Relaxed structures: Fm-3m NdSe(100) on R-3m Sb(01-15)

7 cells of NdSe(100) on 4 of Sb(01-15), with [01-3] along [3-411]; the film is strained by +3.9% and −2.0% in the plane and +0.0% along its normal. The learned potential PET-MAD placed the film on the substrate, for up to three pairs of terminations. DFT then relaxed up to 6 Å on each side of the interface, with the rest of the substrate held and the rest of the film rigid, and the same atoms of each slab alone.

The strained slab of Fm-3m NdSe(100) alone (28 Nd and 28 Se atoms), relaxed in r2SCAN+rVV10:
56
Lattice="-6.4945 7.3031 0 -10.8241 -7.3031 0 0 0 23.04" pbc="T T F"
Se -10.226 -4.94 6.92
Se -6.206 -3.896 6.92
Se -15.484 -1.81 6.922
Se -11.464 -0.766 6.922
Se -7.443 0.277 6.921
Se -3.423 1.321 6.92
Se -8.68 4.45 6.921
Nd -12.855 -3.375 7.277
Nd -8.835 -2.331 7.277
Nd -4.814 -1.288 7.278
Nd -0.795 -0.244 7.277
Nd -14.093 0.799 7.277
Nd -10.072 1.842 7.277
Nd -6.051 2.885 7.277
Nd -10.228 -4.94 9.98
Nd -6.207 -3.896 9.98
Nd -15.484 -1.81 9.982
Nd -11.463 -0.768 9.982
Nd -7.442 0.275 9.981
Nd -3.422 1.318 9.98
Nd -8.683 4.451 9.981
Se -12.856 -3.375 10.126
Se -8.835 -2.332 10.126
Se -4.815 -1.288 10.126
Se -0.794 -0.246 10.126
Se -14.093 0.798 10.126
Se -10.072 1.841 10.125
Se -6.053 2.885 10.125
Se -10.227 -4.941 13.015
Se -6.207 -3.897 13.015
Se -15.485 -1.811 13.015
Se -11.464 -0.767 13.015
Se -7.444 0.276 13.015
Se -3.424 1.319 13.015
Se -8.681 4.449 13.015
Nd -12.855 -3.377 13.053
Nd -8.835 -2.334 13.053
Nd -4.815 -1.291 13.053
Nd -0.794 -0.247 13.053
Nd -14.093 0.796 13.053
Nd -10.072 1.839 13.053
Nd -6.052 2.882 13.053
Nd -10.226 -4.94 15.922
Nd -6.206 -3.897 15.922
Nd -15.484 -1.81 15.922
Nd -11.464 -0.767 15.922
Nd -7.443 0.276 15.922
Nd -3.423 1.319 15.922
Nd -8.68 4.449 15.922
Se -12.852 -3.375 16.23
Se -8.832 -2.332 16.23
Se -4.812 -1.289 16.23
Se -0.791 -0.246 16.23
Se -14.089 0.798 16.23
Se -10.069 1.841 16.23
Se -6.049 2.884 16.23
